Relaxed structures: Mg3Sr on amorphous SiO2

The learned potential PET-MAD made the oxide and the electrode by melting and quenching. DFT then relaxed the atoms toward forces of 0.1 eV/Å.

A periodic stack of oxide and electrode (Mg29O68Si34Sr10), relaxed in r2SCAN:
141
Lattice="10.5 0 0 0 10.5 0 0 0 26.0015" pbc="T T T"
Si 5.356 1.719 0.012
O 6.312 8.573 0.116
O 1.652 3.631 0.24
O 4.128 2.718 0.301
Si 2.148 7.802 0.29
O 8.849 9.468 0.367
O 1.719 6.238 0.456
Si 4.84 9.181 0.482
O 8.345 3.589 0.557
Si 7.683 8.538 0.977
O 6.508 1.804 1.148
O 8.28 7.012 1.088
Si 2.841 3.105 1.184
O 1.791 8.698 1.581
Si 7.861 2.514 1.711
O 8.991 1.381 2.031
O 2.294 1.808 1.961
O 4.7 9.245 2.093
O 3.228 4.249 2.266
Si 8.617 6.445 2.539
O 7.286 8.952 2.488
O 9.51 5.044 2.775
Si 1.556 9.19 3.126
O 0.024 9.794 3.053
O 7.5 3.196 3.155
Si 5.855 9.329 3.209
Si 9.743 0.696 3.321
O 9.753 7.285 3.418
Si 1.969 1.574 3.538
O 7.321 6.296 3.507
O 6.109 0.354 3.707
O 2.384 10.493 3.721
O 0.382 1.734 3.831
Si 3.584 4.056 3.84
O 5.07 3.473 3.955
O 2.03 7.906 4.024
Si 10.138 5.825 4.092
O 2.679 2.784 4.375
O 8.661 0.471 4.501
Si 6.567 3.365 4.477
O 3.529 5.538 4.527
O 5.47 8.442 4.475
O 1.081 5.533 4.623
Si 7.125 0.576 4.95
Si 2.329 6.582 4.955
Si 7.535 6.061 5.125
O 6.838 4.643 5.426
O 9.153 5.739 5.411
O 6.788 2.083 5.489
O 7.159 7.328 6.003
Si 5.905 8.48 6.12
O 6.75 10.032 6.132
O 2.251 6.93 6.501
Sr 0.084 6.323 7.556
Sr 6.061 1.098 8.104
Sr 3.757 7.569 8.292
Mg 9.815 0.13 8.852
Mg 7.457 8.069 9.229
Mg 3.517 3.792 9.287
Mg 2.45 0.583 9.438
Mg 6.293 4.945 9.457
Mg 0.585 3.047 9.566
Mg 8.328 2.712 10.565
Mg 8.922 5.653 10.695
Mg 10.092 8.396 11.033
Mg 4.884 9.811 11.104
Mg 1.452 5.644 11.171
Mg 7.721 10.42 11.315
Mg 5.586 2.436 11.52
Mg 0.038 0.868 11.836
Mg 2.507 2.589 12.112
Mg 4.367 5.191 12.136
Mg 7.014 7.595 12.415
Mg 10.182 3.694 12.673
Mg 7.279 4.663 13.006
Mg 9.838 6.543 13.495
Sr 2.255 8.85 13.47
Mg 8.098 1.856 13.677
Mg 9.239 9.498 13.933
Mg 1.944 4.841 14.24
Mg 5.998 9.89 14.371
Mg 4.844 6.751 14.784
Mg 0.824 1.647 14.871
Sr 4.832 2.963 15.075
Mg 7.705 7.418 15.664
Mg 9.405 4.37 15.986
Mg 2.54 6.319 16.727
Sr 8.052 0.805 17.214
Sr 3.539 9.859 17.235
Sr 1.848 3.023 17.992
Sr 10.173 7.687 18.074
Sr 5.681 6.213 18.207
O 2.962 0.783 19.048
O 7.715 0.752 20.002
Si 4.654 8.891 20.062
O 9.847 9.388 20.147
O 4.699 4.934 20.336
O 2.897 2.909 20.424
Si 2.743 1.245 20.54
O 5.54 2.522 20.549
O 5.497 10.33 20.503
O 5.512 7.407 20.552
Si 6.33 1.155 20.879
Si 8.464 10.053 20.857
O 1.233 0.808 20.976
Si 4.308 3.485 21.017
Si 5.12 6.115 21.419
O 3.641 8.926 21.428
Si 0.254 10.125 21.385
O 7.46 9.004 21.567
O 3.657 0.961 21.879
O 9.397 0.298 21.992
O 6.346 5.404 22.275
O 6.982 1.418 22.368
O 3.834 6.282 22.405
O 0.844 9.02 22.397
O 4.037 3.721 22.606
Si 3.922 10.007 22.602
Si 6.807 8.893 23.082
O 5.442 9.81 23.213
Si 3.712 5.062 23.493
O 6.285 7.469 23.578
Si 7.387 1.988 23.837
O 2.794 9.979 23.79
O 8.336 3.31 23.855
Si 6.367 5.885 23.858
O 8.142 9.144 23.95
Si 1.288 9.389 23.927
O 2.252 5.064 24.161
O 4.972 5.319 24.513
O 0.089 10.323 24.525
O 5.979 2.219 24.604
O 8.244 1.012 24.8
O 7.625 5.519 24.786
O 1.324 8.146 24.934
Si 9.017 10.118 24.89
Si 8.668 4.304 25.118
O 10.195 4.895 25.107
Si 1.285 4.996 25.481
O 4.782 0.199 25.922
O 3.712 8.146 25.952

A periodic stack of oxide and electrode (Mg29O68Si34Sr10), relaxed in r2SCAN:
141
Lattice="10.5 0 0 0 10.5 0 0 0 27.0312" pbc="T T T"
O 4.061 0.931 0.245
O 1.755 6.701 0.216
O 3.019 4.406 0.787
O 5.587 9.362 1.045
O 10.31 8.346 1.249
Si 6.948 8.507 1.199
Si 4.606 0.06 1.469
Si 0.833 7.117 1.496
O 8.075 9.547 1.709
O 0.039 5.723 1.823
O 1.941 2.163 1.95
O 10.291 0.426 2.051
Si 2.773 3.548 2.144
O 3.276 9.841 2.077
O 6.731 7.224 2.177
Si 9.596 9.46 2.217
O 5.409 1.082 2.451
Si 0.56 1.684 2.719
O 1.717 7.696 2.748
O 10.191 3.094 2.759
O 4.189 7.413 2.768
O 4.122 3.322 3.021
Si 0.203 4.624 3.001
Si 3.077 8.547 3.026
O 1.852 4.466 3.183
Si 5.679 7.266 3.439
Si 5.081 2.115 3.658
O 9.572 8.96 3.764
O 6.034 8.702 4.146
O 0.954 1.161 4.202
O 10.085 5.321 4.282
O 6.332 2.841 4.374
O 5.529 6.078 4.483
O 3.154 9.146 4.527
O 4.142 1.254 4.664
Sr 3.433 5.184 5.083
Si 9.301 8.896 5.365
Si 3.714 10.391 5.442
O 7.746 5.118 5.588
Si 9.29 5.658 5.655
Si 0.892 0.736 5.772
Si 6.973 3.487 5.835
O 9.385 7.304 5.827
Si 6.306 8.731 5.793
O 7.848 9.53 5.835
O 8.462 2.665 5.946
O 10.38 9.953 6.028
O 2.382 0.314 6.284
O 5.052 9.869 6.257
Mg 6.142 6.211 6.541
O 0.414 2.06 6.563
O 10.058 4.687 6.729
Si 9.704 3.094 6.971
Sr 7.792 0.781 7.882
Mg 5.381 3.651 8.039
Mg 4.781 8.743 8.339
O 9.234 2.744 8.444
Mg 3.538 6.107 8.502
Mg 4.726 0.988 9.585
Mg 6.463 6.211 9.732
Mg 2.789 3.338 9.867
Mg 8.708 3.818 10.004
Mg 0.983 5.815 10.197
Sr 1.586 9.592 10.309
Mg 5.716 3.522 11.152
Mg 7.504 1.081 11.31
Mg 3.693 5.781 11.66
Mg 9.002 6.517 11.688
Sr 5.315 8.94 11.69
Mg 3.637 1.527 12.321
Mg 1.244 7.245 12.932
Mg 8.067 3.625 13.187
Mg 6.43 6.176 13.179
Sr 1.135 3.763 13.385
Mg 4.638 3.954 13.939
Mg 6.195 1.265 14.029
Sr 9.245 9.692 14.006
Mg 2.563 9.764 14.241
Mg 3.868 6.914 14.497
Mg 9.029 6.032 14.792
Mg 5.89 9.011 15.155
Mg 3.748 1.642 15.857
Mg 6.739 3.707 16.149
Mg 1.145 7.111 16.068
Mg 3.375 4.764 16.729
Mg 7.363 0.646 16.892
Mg 3.64 8.925 17.23
Sr 10.226 3.816 17.416
Sr 0.47 10.434 17.759
Sr 6.332 6.734 18.129
O 0.733 2.094 18.721
Sr 2.028 6.787 19.495
Si 1.17 2.074 20.244
O 2.77 2.368 20.443
Si 10.466 4.654 20.611
O 0.816 0.507 20.715
O 5.29 1.399 20.837
O 6.38 6.08 20.843
O 8.796 4.645 20.877
Si 4.13 2.531 21.245
O 0.405 3.154 21.188
O 4.686 4.054 21.287
O 0.507 8.349 21.253
Si 7.826 5.664 21.621
O 0.514 5.79 21.851
Si 0.638 9.903 21.858
Si 5.513 5.224 22.027
O 8.693 6.997 21.964
Si 10.302 7.184 22.231
Si 5.213 0.786 22.358
O 4.552 9.816 22.581
O 9.74 10.066 22.691
O 4.069 1.924 22.789
O 6.938 4.905 22.799
O 1.898 9.961 22.865
O 4.512 5.977 23.04
O 6.588 0.906 23.202
Si 3.281 9.562 23.583
O 10.444 7.818 23.743
O 3.203 8 23.996
Si 9.534 9.16 24.044
O 0.228 2.248 24.311
O 8.052 8.567 24.268
Si 4.239 6.826 24.406
Si 6.676 1.027 24.825
O 5.629 7.534 24.857
O 3.517 10.443 24.91
O 8.149 1.603 25.232
O 9.951 10.205 25.231
Si 9.759 1.337 25.327
O 5.38 1.895 25.3
Si 6.833 8.509 25.328
O 6.402 10.065 25.476
O 2.683 2.319 25.575
Si 1.145 2.807 25.588
O 3.567 5.869 25.555
Si 3.914 1.284 25.721
O 1.287 4.413 25.861
O 0.088 1.998 26.617
Si 2.417 5.353 26.599
O 7.345 7.965 26.756

A periodic stack of oxide and electrode (Mg29O68Si34Sr10), relaxed in r2SCAN:
141
Lattice="10.5 0 0 0 10.5 0 0 0 26.3919" pbc="T T T"
O 0.486 2.055 0.217
Si 2.796 5.382 0.287
Si 1.318 9.52 0.434
O 1.239 5.508 0.779
Si 0.113 6.69 0.785
O 0.867 8.094 0.996
O 5.834 8.629 1.046
O 3.69 4.563 1.388
Si 3.837 2.925 1.476
O 1.353 0.063 1.66
Si 1.026 1.65 1.695
O 9.472 6.608 1.922
O 2.388 2.439 2.021
O 4.976 2.3 2.433
O 6.599 0.249 2.546
Si 6.261 9.153 2.504
O 10.365 1.989 2.766
O 7.586 8.32 2.937
Si 8.788 7.288 3.226
Si 5.96 1.466 3.446
O 4.928 8.906 3.423
O 2.909 0.274 4.114
O 6.981 2.505 4.12
O 8.23 6.051 4.108
O 9.971 8.048 4.073
Si 10.273 2.523 4.289
O 10.098 4.133 4.298
Si 4.212 9.865 4.519
O 1.731 6.637 4.616
O 5.318 0.586 4.731
O 3.704 2.735 4.874
O 1.137 2.05 5
Si 9.116 5.141 5.119
O 4.186 5.397 5.065
Si 2.645 1.514 5.164
Si 0.423 7.435 5.236
O 9.16 1.855 5.268
Si 7.63 2.49 5.708
Si 2.775 5.99 5.658
O 3.822 9.022 5.829
Si 3.931 3.972 5.882
O 8.109 4.199 5.981
O 10.034 6.234 5.951
O 1.066 8.62 6.163
O 2.392 4.518 6.352
O 2.749 1.062 6.685
O 2.909 6.931 6.966
Si 2.644 8.606 7
O 4.786 3.713 7.197
Sr 0.383 0.586 7.3
Sr 5.04 1.14 7.552
Sr 6.993 4.394 8.272
Sr 2.739 4.747 8.871
Mg 7.893 0.786 9.431
Mg 2.743 9.093 9.629
Mg 9.926 2.833 10.105
Mg 8.266 8.325 10.43
Mg 5.41 9.843 10.849
Mg 0.157 10.338 10.814
Mg 0.617 7.119 10.95
Mg 2.809 1.43 11.061
Mg 5.851 2.547 11.119
Mg 4.091 6.713 11.737
Mg 1.026 4.181 12.193
Mg 8.036 0.267 12.39
Mg 2.549 9.329 12.625
Mg 6.818 8.104 13.175
Mg 9.119 5.963 13.274
Mg 8.672 2.951 13.408
Mg 10.044 8.747 13.384
Mg 0.859 1.234 13.657
Mg 6.199 4.992 13.706
Mg 1.583 6.675 13.786
Mg 3.354 4.317 14.204
Sr 4.894 0.899 14.374
Mg 4.396 7.368 14.791
Mg 0.442 4.226 15.092
Mg 1.894 9.149 15.664
Mg 7.269 6.859 15.886
Sr 8.523 10.383 16.085
Mg 10.167 7.056 16.151
Mg 5.11 4.733 16.7
Mg 2.397 5.918 16.857
Sr 8.422 3.622 17.276
Sr 1.641 1.907 17.433
Mg 5.352 1.882 17.7
O 9.441 1.224 17.846
Sr 4.841 8.975 18.146
Si 9.496 1.091 19.433
O 10.283 2.538 19.762
O 0.036 10.383 19.87
Si 6.456 1.371 20.073
Sr 4.71 4.104 20.132
O 0.321 7.599 20.129
O 8.116 1.053 20.268
O 0.863 4.891 20.357
O 5.775 10.338 20.522
Si 0.103 9.073 20.824
Si 0.157 3.534 20.953
Si 0.874 6.37 21.043
O 2.382 6.776 21.528
O 9.139 9.003 21.488
O 6.09 2.305 21.576
O 9.357 3.997 21.841
O 4.042 8.778 21.801
O 1.37 9.184 21.871
O 1.184 2.785 21.974
Si 5.364 9.703 21.957
Si 2.612 8.205 22.304
O 10.47 6.263 22.4
O 6.626 8.79 22.447
Si 8.191 9.117 22.764
O 5.013 0.409 23
Si 5.615 1.93 23.087
Si 9.724 4.995 23.093
O 8.265 0.107 23.374
Si 0.943 2.729 23.583
O 4.587 3.065 23.654
O 8.452 5.515 23.943
O 2.608 7.937 23.901
O 8.776 8.115 23.869
O 10.434 1.562 24.019
O 0.288 4.165 24.01
O 6.7 1.904 24.29
O 2.289 2.315 24.34
Si 7.593 0.65 24.746
Si 8.542 6.877 24.849
Si 3.559 3.107 24.92
O 4.931 8.31 24.972
O 3.029 4.594 25.268
Si 3.379 8.112 25.319
O 6.856 9.91 25.442
Si 10.228 1.091 25.549
O 7.213 7.217 25.704
O 0.246 10.069 25.736
O 8.652 1.177 25.832
O 9.847 6.675 25.762
Si 6.236 8.507 25.892
O 2.762 9.387 26.103
O 4.088 2.441 26.311
O 3.294 6.87 26.347

A periodic stack of oxide and electrode (Mg29O68Si34Sr10), relaxed in r2SCAN:
141
Lattice="10.5 0 0 0 10.5 0 0 0 25.2969" pbc="T T T"
Si 1.624 2.539 0.108
O 3.627 8.923 0.278
Si 7.609 4.299 0.439
O 6.301 5.25 0.45
O 0.283 3.071 0.856
Si 4.797 5.632 0.894
O 8.303 9.111 0.869
O 8.942 5.032 0.978
O 2.833 2.352 1.138
O 7.403 3.008 1.381
Si 10.277 4.402 1.645
O 0.943 5.525 1.561
O 4.732 7.024 1.708
O 4.212 4.475 1.83
Si 3.674 8.248 1.792
Si 3.848 2.962 2.229
O 2.205 7.723 2.195
O 5.186 2.063 2.256
O 10.053 7.643 2.293
Si 9.092 8.945 2.273
O 10.073 10.223 2.492
Si 0.921 6.824 2.551
Si 6.647 2.564 2.728
O 4.141 9.304 2.905
O 9.988 4.141 3.228
O 7.951 8.951 3.381
O 7.496 1.409 3.477
O 1.032 1.652 3.461
O 3.22 3.012 3.708
Si 0.212 0.309 3.841
O 6.485 3.807 3.794
O 0.916 6.189 4.058
Si 1.966 2.427 4.53
Si 4.589 9.467 4.458
Si 0.16 4.823 4.564
O 1.182 9.786 4.601
O 4.918 0.542 4.704
O 7.772 6.706 4.697
Si 7.471 8.306 4.793
O 5.84 8.531 4.822
O 9.596 0.734 4.939
Si 8.134 1.321 4.976
O 1.206 3.719 5.18
Si 6.725 3.675 5.398
O 8.146 2.844 5.578
O 3.425 9.19 5.563
O 2.387 1.39 5.718
O 9.601 5.132 5.738
O 7.111 0.634 6.019
O 5.514 2.749 6.022
O 8.258 8.863 6.034
Si 2.026 10.12 6.016
Si 5.558 1.095 6.084
Si 8.261 6.125 6.17
O 6.999 4.941 6.327
O 4.941 0.626 7.486
Mg 8.42 8.336 7.87
Sr 3.223 2.489 7.958
Sr 8.87 3.804 8.03
Sr 3.896 8.901 8.156
Mg 6.515 0.633 9.043
Mg 6.144 6.301 9.197
Mg 10.1 0.495 9.292
Mg 3.12 5.692 10.02
Mg 0.714 8.251 10.192
Mg 0.803 3.344 10.429
Mg 5.692 3.507 10.449
Mg 2.295 0.689 11.203
Sr 7.677 8.712 11.408
Mg 8.316 1.999 11.496
Mg 8.196 5.065 11.489
Mg 5.279 0.772 11.967
Mg 3.516 8.574 12.011
Mg 3.271 3.459 12.544
Mg 5.167 6.058 12.511
Mg 0.28 9.72 13.034
Sr 0.764 6.074 13.081
Mg 0.473 2.282 13.184
Mg 6.187 3.34 13.436
Mg 7.796 6.369 14.107
Mg 7.7 0.765 14.168
Mg 8.854 3.65 14.719
Mg 5.88 8.783 14.727
Sr 3.234 0.614 14.925
Mg 1.586 3.939 15.646
Mg 9.148 8.819 15.559
Mg 10.291 1.174 15.96
Sr 4.983 5.512 16.182
Mg 1.775 7.209 16.3
Mg 4.118 8.91 17.612
Sr 7.092 0.64 17.737
Sr 8.896 6.001 17.681
O 6.591 5.258 17.987
Mg 0.398 9.304 18.021
Mg 2.485 0.762 18.648
Si 3.382 4.086 18.55
O 2.337 2.696 19.141
Si 6.277 4.51 19.348
O 7.463 3.304 19.443
O 4.781 3.872 19.511
O 0.839 0.149 19.646
O 10.192 3.644 19.625
O 2.138 4.98 19.621
Si 1.301 3.631 20.001
O 8.997 1.322 20.177
Si 8.824 2.929 20.249
O 8.687 6.911 20.31
Sr 2.669 7.211 20.41
Si 10.075 7.885 20.445
O 6.46 5.519 20.635
Si 10.172 0.29 20.731
O 9.456 9.35 20.989
Si 7.461 6.57 21.334
O 1.372 3.273 21.579
O 8.613 3.403 21.763
O 6.69 7.934 21.78
O 0.352 7.339 21.902
O 0.168 0.88 22.181
O 2.396 5.409 22.581
O 8.09 5.867 22.649
Si 1.35 4.182 22.901
Si 8.749 4.432 22.987
Si 6.347 8.798 23.098
O 4.947 9.705 23.089
O 3.404 7.667 23.159
O 10.338 4.63 23.255
Si 0.423 7.871 23.443
O 1.166 9.323 23.442
Si 0.512 0.293 23.648
O 7.533 9.711 23.63
Si 2.742 6.353 23.86
O 9.473 8.039 24.108
Si 4.311 8.614 24.148
O 2.01 3.599 24.24
O 7.947 3.807 24.233
O 5.76 7.832 24.305
O 1.306 6.876 24.389
O 9.685 0.159 24.551
O 1.485 1.178 24.558
Si 8.729 9.377 24.652
O 3.776 5.767 24.92

A periodic stack of oxide and electrode (Mg29O68Si34Sr10), relaxed in r2SCAN:
141
Lattice="10.5 0 0 0 10.5 0 0 0 25.7574" pbc="T T T"
Si 0.767 5.94 0.234
O 1.327 1.716 0.468
Si 0.359 3.035 0.579
O 4.922 7.885 0.742
O 7.386 9.74 0.758
O 0.883 9.64 0.926
O 0.908 4.496 0.954
Si 5.621 5.03 1.37
O 0.485 7.063 1.369
O 6.934 6.075 1.536
O 9.638 2.699 1.618
O 4.206 5.701 1.792
Si 1.174 8.406 1.942
Si 4.157 7.322 2.035
O 2.723 8.017 2.145
Si 7.657 9.996 2.337
O 6.193 4.119 2.636
O 9.191 10.465 2.568
O 6.625 0.594 2.932
Si 7.364 5.26 2.895
Si 9.584 3.269 3.14
O 8.828 4.702 3.081
O 7.438 8.644 3.231
O 4.97 7.657 3.385
O 0.6 8.904 3.381
O 1.037 1.048 3.556
O 0.569 3.507 3.624
Si 10.422 10.364 3.631
O 4.707 2.048 3.993
Si 6.418 7.754 4.096
O 7.031 6.206 4.175
Si 5.832 0.93 4.309
O 8.862 2.32 4.253
Si 1.43 2.386 4.523
O 2.63 3.589 4.641
O 5.184 10.097 4.969
O 9.824 0.022 5.153
Si 3.81 2.618 5.215
O 2.68 1.451 5.534
O 6.701 1.617 5.477
Si 9.453 1.577 5.601
O 6.268 7.982 5.691
O 0.39 2.331 5.881
O 4.495 3.412 6.432
Sr 5.964 5.409 6.356
Si 5.405 9.271 6.451
O 8.636 1.537 6.972
Si 6.964 1.347 7.104
O 6.622 10.185 7.221
Sr 1.991 10.27 7.168
Sr 1.866 3.999 7.322
Mg 5.077 2.958 8.412
Mg 3.917 7.581 8.436
Mg 1.094 6.894 9.064
Mg 6.369 6.184 9.553
Mg 7.852 3.398 9.717
Sr 5.87 10.304 9.709
Mg 2.782 1.887 10.058
Mg 10.344 1.195 10.29
Mg 3.586 4.87 10.55
Mg 0.257 4.312 10.597
Mg 2.104 9.249 10.587
Sr 9.071 8.182 11.409
Mg 4.705 7.661 11.778
Mg 5.288 2.674 12.046
Mg 6.976 5.081 12.275
Mg 1.684 6.472 12.32
Mg 3.457 0.441 12.477
Mg 8.452 2.127 12.651
Mg 1.956 3.246 12.868
Mg 0.619 0.315 13.436
Mg 9.705 5.057 13.512
Mg 4.269 5.2 13.612
Mg 6.043 10.203 13.689
Mg 2.851 8.606 14.179
Mg 7.369 7.29 14.399
Mg 10.382 8.036 14.897
Mg 3.361 1.623 15.276
Mg 10.327 2.462 15.584
Mg 8.512 10.373 15.633
Sr 6.671 3.885 16.081
Sr 1.799 5.397 16.134
Mg 4.893 7.236 16.07
Mg 5.59 10.194 16.807
Sr 2.154 9.327 17.683
Sr 8.108 7.435 17.831
Si 10.203 3.51 18.142
O 7.057 5.096 18.176
O 0.503 5.002 18.296
O 0.861 2.545 18.86
O 9.01 3.641 19.339
Si 1.411 5.992 19.299
Sr 4.369 6.796 19.444
Si 7.744 4.627 19.539
O 2.954 8.638 19.989
O 2.178 0.596 20.057
Si 1.052 1.772 20.233
O 2.605 5.01 20.154
O 8.26 6.09 20.183
O 9.306 8.45 20.22
O 10.156 0.898 20.427
O 6.654 3.978 20.577
O 0.377 6.296 20.595
Si 9.447 6.932 20.931
Si 2.29 9.712 20.936
Si 9.779 9.891 20.953
O 1.618 2.836 21.38
O 4.248 3.344 21.468
Si 2.75 4.032 21.462
O 0.742 9.401 21.483
Si 5.856 3.19 21.747
O 8.394 10.174 21.759
O 6.427 1.643 21.887
O 3.073 9.96 22.336
O 9.161 6.935 22.519
Si 7.683 0.867 22.591
O 2.624 5.055 22.765
O 8.836 1.964 22.953
O 6.133 3.927 23.15
O 2.002 7.731 23.262
Si 2.746 6.349 23.746
Si 2.415 9.285 23.652
O 7.325 0.195 24.031
O 4.306 6.768 24.018
Si 8.857 6.747 24.105
O 1.264 10.262 24.235
O 7.652 5.673 24.339
O 6.131 8.55 24.378
Si 9.065 2.199 24.536
Si 6.848 4.272 24.542
O 8.61 8.258 24.681
O 10.282 3.217 24.819
O 3.561 9.189 24.785
O 10.122 6.11 24.872
Si 4.72 8.071 24.918
Si 7.42 9.342 24.942
O 7.737 3.002 25.055
O 2.184 6.084 25.236
O 9.603 0.798 25.266
Si 0.653 0.34 25.623
O 5.655 4.43 25.648

A periodic stack of oxide and electrode (Mg29O68Si34Sr10), relaxed in r2SCAN:
141
Lattice="10.5 0 0 0 10.5 0 0 0 25.0203" pbc="T T T"
O 9.015 3.378 0.446
Si 6.625 5.582 0.373
Si 3.806 6.619 0.512
O 5.407 10.268 0.64
O 7.992 0.036 0.827
Si 4.091 0.742 0.811
O 3.026 5.207 0.768
O 5.365 6.452 0.802
Si 0.295 7.801 0.895
O 0.676 6.226 0.977
O 9.17 7.856 0.951
O 2.833 10.274 1.087
O 0.955 3.554 1.327
Si 1.61 5.042 1.549
O 7.691 5.637 1.593
O 3.294 7.681 1.589
Si 9.949 3.054 1.725
O 4.175 1.836 2.023
O 9.799 1.466 2.14
Si 8.373 7.015 2.089
O 1.012 8.695 2.063
Si 2.613 9.039 2.103
Si 8.331 0.716 2.267
O 7.341 1.967 2.565
O 7.184 7.882 2.746
O 9.419 3.994 2.929
O 5.597 3.83 3.154
O 1.78 5.206 3.152
O 9.544 6.792 3.177
Si 4.41 2.675 3.393
O 3.334 9.493 3.469
O 8.097 10.181 3.513
Si 6.74 2.806 3.798
O 3.043 3.138 4.121
Si 7.309 8.83 4.051
O 5.485 1.881 4.45
Si 9.419 4.026 4.546
Si 1.919 4.29 4.484
O 5.796 8.986 4.626
O 7.915 3.299 4.843
Si 9.61 7.004 4.776
O 0.471 3.584 4.877
Si 4.129 9.068 4.855
O 8.373 8.072 5.107
O 0.613 7.355 5.221
O 3.373 7.663 5.228
O 9.137 5.484 5.279
O 2.347 5.295 5.689
O 3.841 10.215 5.922
Si 2.092 6.983 6.094
Sr 1.605 10.323 6.722
Sr 5.188 1.37 7.009
Sr 7.088 5.258 6.963
Mg 3.093 4.691 7.704
Mg 10.349 1.853 8.745
Mg 1.632 7.442 8.699
Sr 8.581 9.074 8.935
Mg 10.337 4.887 9.101
Mg 7.788 2.812 9.421
Mg 4.837 7.379 9.392
Mg 2.622 2.421 9.702
Mg 5.169 4.143 9.872
Mg 7.633 5.983 10.269
Mg 1.334 10.041 10.253
Mg 2.502 5.495 10.769
Sr 5.351 0.367 11.036
Mg 10.418 6.987 11.307
Mg 9.161 0.88 11.609
Mg 0.488 3.383 11.696
Mg 2.731 8.317 12.354
Mg 7.767 8.191 12.471
Mg 3.737 3.575 12.575
Mg 5.085 6.4 12.623
Mg 2.33 0.92 12.712
Sr 7.617 3.908 12.995
Mg 0.065 9.305 13.374
Mg 5.263 9.267 13.979
Mg 7.788 0.293 14.228
Mg 5.03 1.668 14.347
Mg 10.425 1.775 14.407
Sr 1.012 5.7 14.467
Mg 6.989 6.877 15.336
Mg 2.397 9.968 15.377
Mg 4.842 4.527 15.451
Mg 3.904 7.363 15.587
Mg 2.508 2.559 15.745
Sr 8.178 3.047 16.853
Sr 5.649 0.039 17.27
O 7.18 1.463 18.468
Sr 4.052 6.209 18.715
O 9.396 2.341 19.375
O 1.797 2.359 19.631
Si 6.706 8.915 19.643
Si 7.823 1.937 19.829
O 6.117 7.318 19.871
O 4.47 2.936 19.989
Si 0.26 2.468 20.231
O 1.709 6.122 20.187
O 7.086 3.353 20.258
Si 3.055 2.531 20.676
O 5.775 9.892 20.81
Si 5.645 3.619 20.907
O 0.161 3.966 20.911
O 5.329 5.222 20.919
O 7.936 8.935 20.893
O 7.795 1.057 21.207
O 0.248 1.259 21.283
Si 1.431 4.873 21.305
Si 6.268 6.532 21.273
O 2.662 3.864 21.548
Si 1.776 7.199 21.481
O 3.312 7.674 21.462
O 3.335 1.294 21.663
O 7.726 5.967 21.673
Si 7.141 10.125 21.693
O 0.85 8.471 21.787
O 5.477 3.089 22.434
O 1.392 5.969 22.514
O 5.649 7.457 22.462
Si 4.184 8.053 22.795
Si 0.237 0.962 22.853
O 9.234 7.61 22.996
Si 3.227 0.564 23.103
O 7.912 3.251 23.1
Si 8.531 6.196 23.069
Si 10.395 8.678 23.11
O 3.979 9.627 23.084
O 9.776 10.183 23.113
O 6.978 10.025 23.334
O 1.651 0.422 23.381
O 9.615 5.034 23.445
O 10.38 2.372 23.555
Si 6.44 3.069 23.731
Si 9.287 3.509 23.883
O 3.595 7.2 24.036
O 7.399 6.291 24.189
O 3.809 1.414 24.365
O 0.731 8.397 24.469
O 6.472 1.73 24.562
Si 6.746 0.179 24.808
O 6.076 4.176 24.842
